Relaxed structures: Fm-3m Al(111) on P-3m1 La2O2S(0001)

19 cells of Al(111) on 9 of La2O2S(0001), with [5-3-2] along [11-20]; the film is strained by −1.1% and −1.1% in the plane and +1.0% along its normal. The learned potential PET-MAD placed the film on the substrate, for up to three pairs of terminations. DFT then relaxed up to 6 Å on each side of the interface, with the rest of the substrate held and the rest of the film rigid, and the same atoms of each slab alone.

The interface (Al114La54O54S27), relaxed in r2SCAN+rVV10:
249
Lattice="12.1272 0 0 -6.0636 10.5025 0 0 0 48" pbc="T T F"
O -0.005 2.33 7.455
O 4.037 2.33 7.455
O 8.079 2.33 7.455
O -2.026 5.831 7.455
O 2.016 5.831 7.455
O 6.058 5.831 7.455
O -4.048 9.332 7.455
O -0.005 9.332 7.455
O 4.037 9.332 7.455
La 2.015 1.164 8.024
La 6.058 1.164 8.024
La 10.1 1.164 8.024
La -0.006 4.665 8.024
La 4.036 4.665 8.024
La 8.079 4.665 8.024
La -2.027 8.166 8.024
La 2.015 8.166 8.024
La 6.058 8.166 8.024
S 4.037 0 9.991
S 8.08 0 9.991
S 12.122 0 9.991
S 2.016 3.501 9.991
S 6.059 3.501 9.991
S 10.101 3.501 9.991
S -0.005 7.002 9.991
S 4.037 7.002 9.991
S 8.08 7.002 9.991
La -0.007 2.331 11.948
La 4.036 2.331 11.948
La 8.078 2.331 11.948
La -2.028 5.832 11.948
La 2.014 5.832 11.948
La 6.057 5.832 11.948
La -4.049 9.332 11.948
La -0.007 9.332 11.948
La 4.035 9.332 11.948
O 2.021 1.167 12.58
O 6.064 1.167 12.58
O 10.106 1.167 12.58
O 0 4.668 12.58
O 4.042 4.668 12.58
O 8.085 4.668 12.58
O -2.021 8.169 12.58
O 2.021 8.169 12.58
O 6.064 8.169 12.58
O 0 2.334 14.36
O 4.042 2.334 14.36
O 8.085 2.334 14.36
O -2.021 5.835 14.36
O 2.021 5.835 14.36
O 6.064 5.835 14.36
O -4.042 9.336 14.36
O 0 9.336 14.36
O 4.042 9.336 14.36
La 2.021 1.167 14.995
La 6.064 1.167 14.995
La 10.106 1.167 14.995
La 0 4.668 14.995
La 4.042 4.668 14.995
La 8.085 4.668 14.995
La -2.021 8.169 14.995
La 2.021 8.169 14.995
La 6.064 8.169 14.995
S 0 0 16.936
S 4.042 0 16.936
S 8.085 0 16.936
S -2.021 3.501 16.936
S 2.021 3.501 16.936
S 6.064 3.501 16.936
S -4.042 7.002 16.936
S 0 7.002 16.936
S 4.042 7.002 16.936
La 0 2.334 18.877
La 4.042 2.334 18.877
La 8.085 2.334 18.877
La -2.021 5.835 18.877
La 2.021 5.835 18.877
La 6.064 5.835 18.877
La -4.042 9.336 18.877
La 0 9.336 18.877
La 4.042 9.336 18.877
O 2.021 1.167 19.512
O 6.064 1.167 19.512
O 10.106 1.167 19.512
O 0 4.668 19.512
O 4.042 4.668 19.512
O 8.085 4.668 19.512
O -2.021 8.169 19.512
O 2.021 8.169 19.512
O 6.064 8.169 19.512
O 0 2.334 21.292
O 4.042 2.334 21.292
O 8.085 2.334 21.292
O -2.021 5.835 21.292
O 2.021 5.835 21.292
O 6.064 5.835 21.292
O -4.042 9.336 21.292
O 0 9.336 21.292
O 4.042 9.336 21.292
La 2.023 1.184 21.924
La 6.063 1.167 21.932
La 10.1 1.174 21.925
La 4.039 4.659 21.925
La 8.098 4.658 21.924
La -2.012 8.17 21.925
La 2.006 8.162 21.924
La 6.064 8.169 21.912
La 0 4.668 21.958
S 3.998 0.01 23.814
S -0.008 0.12 23.82
S 6.091 3.534 23.815
S -3.936 6.949 23.82
S 3.944 6.935 23.819
S 2.035 10.463 23.813
S -1.985 3.48 23.997
S 2.021 3.543 23.998
S -0.039 6.979 23.994
La 6.123 5.918 25.634
La 4.085 9.243 25.632
La -4.145 9.348 25.636
La 8.104 2.182 25.818
La 4.165 2.426 25.822
La -0.144 9.396 25.814
O 6.064 8.168 25.9
O 6.065 1.167 26.024
La 0.077 2.297 25.986
La -2.094 5.781 25.983
La 2.013 5.924 25.978
O 10.238 0.923 26.523
O 2.291 1.097 26.523
O 7.881 4.47 26.527
O 4.185 4.912 26.53
O -2.297 8.175 26.52
O 1.943 8.437 26.51
O 0.001 4.674 26.599
Al 10.195 0.451 28.338
Al 2.695 0.82 28.329
Al 7.44 4.252 28.33
Al 4.599 5.126 28.345
Al -2.684 8.426 28.335
Al 1.993 8.934 28.31
Al 0 4.672 28.456
Al 7.029 6.893 28.93
Al 4.466 7.976 28.924
Al -5.446 9.654 28.93
Al 7.665 1.295 29.014
Al 5.153 2.507 29.015
Al 9.88 3.104 29.017
Al 2.477 3.503 29.03
Al -0.227 7.407 29.032
Al -0.712 10.218 29.014
Al 0.248 1.939 29.17
Al -2.495 5.818 29.169
Al 2.231 6.264 29.169
Al 6.396 5.371 31.193
Al 3.5 9.269 31.197
Al -3.801 9.831 31.202
Al 11.793 0.395 31.303
Al 4.451 0.987 31.287
Al 9.284 1.501 31.255
Al 1.941 2.053 31.315
Al 6.727 2.641 31.293
Al -0.646 3.22 31.342
Al 4.175 3.768 31.275
Al 8.915 4.293 31.312
Al 1.588 4.808 31.332
Al -0.912 5.946 31.335
Al 3.88 6.485 31.3
Al -3.516 7.095 31.313
Al 1.296 7.638 31.327
Al 6.08 8.164 31.263
Al -1.298 8.712 31.262
Al 0.968 10.352 31.284
Al 8.627 0.059 33.598
Al 1.286 0.612 33.598
Al 6.074 1.164 33.598
Al 10.861 1.717 33.598
Al 3.52 2.27 33.598
Al 8.308 2.823 33.598
Al 0.967 3.375 33.598
Al 5.754 3.928 33.598
Al -1.586 4.481 33.598
Al 3.201 5.034 33.598
Al 7.988 5.586 33.598
Al 0.648 6.139 33.598
Al 5.435 6.692 33.598
Al -1.905 7.245 33.598
Al 2.882 7.798 33.598
Al -4.458 8.35 33.598
Al 0.329 8.903 33.598
Al 5.116 9.456 33.598
Al -2.224 10.009 33.598
Al 10.222 0.243 35.918
Al 2.882 0.796 35.918
Al 7.669 1.349 35.918
Al 0.329 1.901 35.918
Al 5.116 2.454 35.918
Al 9.903 3.007 35.918
Al 2.563 3.56 35.918
Al 7.35 4.112 35.918
Al 0.01 4.665 35.918
Al 4.797 5.218 35.918
Al -2.543 5.771 35.918
Al 2.244 6.324 35.918
Al 7.031 6.876 35.918
Al -0.309 7.429 35.918
Al 4.478 7.982 35.918
Al -2.862 8.534 35.918
Al 1.925 9.087 35.918
Al -5.415 9.64 35.918
Al -0.628 10.193 35.918
Al 11.824 0.423 38.232
Al 4.484 0.976 38.232
Al 9.271 1.529 38.232
Al 1.93 2.082 38.232
Al 6.718 2.634 38.232
Al -0.623 3.187 38.232
Al 4.164 3.74 38.232
Al 8.951 4.293 38.232
Al 1.611 4.846 38.232
Al 6.398 5.398 38.232
Al -0.942 5.951 38.232
Al 3.845 6.504 38.232
Al -3.495 7.057 38.232
Al 1.292 7.609 38.232
Al 6.079 8.162 38.232
Al -1.261 8.715 38.232
Al 3.526 9.268 38.232
Al -3.814 9.82 38.232
Al 0.973 10.373 38.232
Al 8.635 0.051 40.565
Al 1.295 0.604 40.565
Al 6.082 1.156 40.565
Al 10.869 1.709 40.565
Al 3.529 2.262 40.565
Al 8.316 2.814 40.565
Al 0.975 3.367 40.565
Al 5.763 3.92 40.565
Al -1.578 4.473 40.565
Al 3.209 5.026 40.565
Al 7.997 5.578 40.565
Al 0.656 6.131 40.565
Al 5.443 6.684 40.565
Al -1.897 7.237 40.565
Al 2.89 7.789 40.565
Al -4.45 8.342 40.565
Al 0.337 8.895 40.565
Al 5.124 9.448 40.565
Al -2.216 10 40.565

The strained slab of Fm-3m Al(111) alone (Al114), relaxed in r2SCAN+rVV10:
114
Lattice="12.1272 0 0 -6.0636 10.5025 0 0 0 25.6" pbc="T T F"
Al 10.204 0.242 6.972
Al 2.864 0.795 6.972
Al 7.651 1.348 6.972
Al 0.311 1.9 6.972
Al 5.098 2.453 6.972
Al 9.885 3.006 6.972
Al 2.545 3.559 6.972
Al 7.332 4.111 6.972
Al -0.008 4.664 6.972
Al 4.779 5.217 6.972
Al -2.561 5.77 6.972
Al 2.226 6.322 6.972
Al 7.013 6.875 6.972
Al -0.327 7.428 6.972
Al 4.46 7.981 6.972
Al -2.88 8.534 6.972
Al 1.907 9.086 6.972
Al -5.434 9.639 6.972
Al -0.647 10.192 6.972
Al 11.806 0.427 9.329
Al 4.466 0.979 9.329
Al 9.253 1.532 9.329
Al 1.913 2.085 9.329
Al 6.7 2.638 9.329
Al -0.64 3.191 9.329
Al 4.147 3.743 9.329
Al 8.934 4.296 9.329
Al 1.594 4.849 9.329
Al 6.381 5.402 9.329
Al -0.959 5.954 9.329
Al 3.828 6.507 9.329
Al -3.512 7.06 9.329
Al 1.275 7.613 9.329
Al 6.062 8.165 9.329
Al -1.278 8.718 9.329
Al 3.509 9.271 9.329
Al -3.831 9.824 9.329
Al 0.956 10.377 9.329
Al 8.618 0.063 11.639
Al 1.278 0.616 11.639
Al 6.065 1.169 11.639
Al 10.852 1.722 11.639
Al 3.512 2.275 11.639
Al 8.299 2.827 11.639
Al 0.959 3.38 11.639
Al 5.746 3.933 11.639
Al -1.594 4.486 11.639
Al 3.193 5.038 11.639
Al 7.98 5.591 11.639
Al 0.64 6.144 11.639
Al 5.427 6.697 11.639
Al -1.913 7.249 11.639
Al 2.874 7.802 11.639
Al -4.467 8.355 11.639
Al 0.321 8.908 11.639
Al 5.108 9.46 11.639
Al -2.233 10.013 11.639
Al 10.214 0.248 13.96
Al 2.874 0.8 13.96
Al 7.661 1.353 13.96
Al 0.32 1.906 13.96
Al 5.108 2.459 13.96
Al 9.895 3.011 13.96
Al 2.554 3.564 13.96
Al 7.341 4.117 13.96
Al 0.001 4.67 13.96
Al 4.788 5.223 13.96
Al -2.552 5.775 13.96
Al 2.235 6.328 13.96
Al 7.022 6.881 13.96
Al -0.318 7.434 13.96
Al 4.469 7.986 13.96
Al -2.871 8.539 13.96
Al 1.916 9.092 13.96
Al -5.424 9.645 13.96
Al -0.637 10.197 13.96
Al 11.815 0.428 16.273
Al 4.475 0.981 16.273
Al 9.262 1.534 16.273
Al 1.922 2.086 16.273
Al 6.709 2.639 16.273
Al -0.631 3.192 16.273
Al 4.156 3.745 16.273
Al 8.943 4.297 16.273
Al 1.603 4.85 16.273
Al 6.39 5.403 16.273
Al -0.95 5.956 16.273
Al 3.837 6.508 16.273
Al -3.503 7.061 16.273
Al 1.284 7.614 16.273
Al 6.071 8.167 16.273
Al -1.269 8.719 16.273
Al 3.518 9.272 16.273
Al -3.823 9.825 16.273
Al 0.965 10.378 16.273
Al 8.626 0.055 18.607
Al 1.286 0.608 18.607
Al 6.073 1.161 18.607
Al 10.86 1.714 18.607
Al 3.52 2.266 18.607
Al 8.307 2.819 18.607
Al 0.967 3.372 18.607
Al 5.754 3.925 18.607
Al -1.586 4.477 18.607
Al 3.201 5.03 18.607
Al 7.988 5.583 18.607
Al 0.648 6.136 18.607
Al 5.435 6.688 18.607
Al -1.905 7.241 18.607
Al 2.882 7.794 18.607
Al -4.458 8.347 18.607
Al 0.329 8.899 18.607
Al 5.116 9.452 18.607
Al -2.224 10.005 18.607
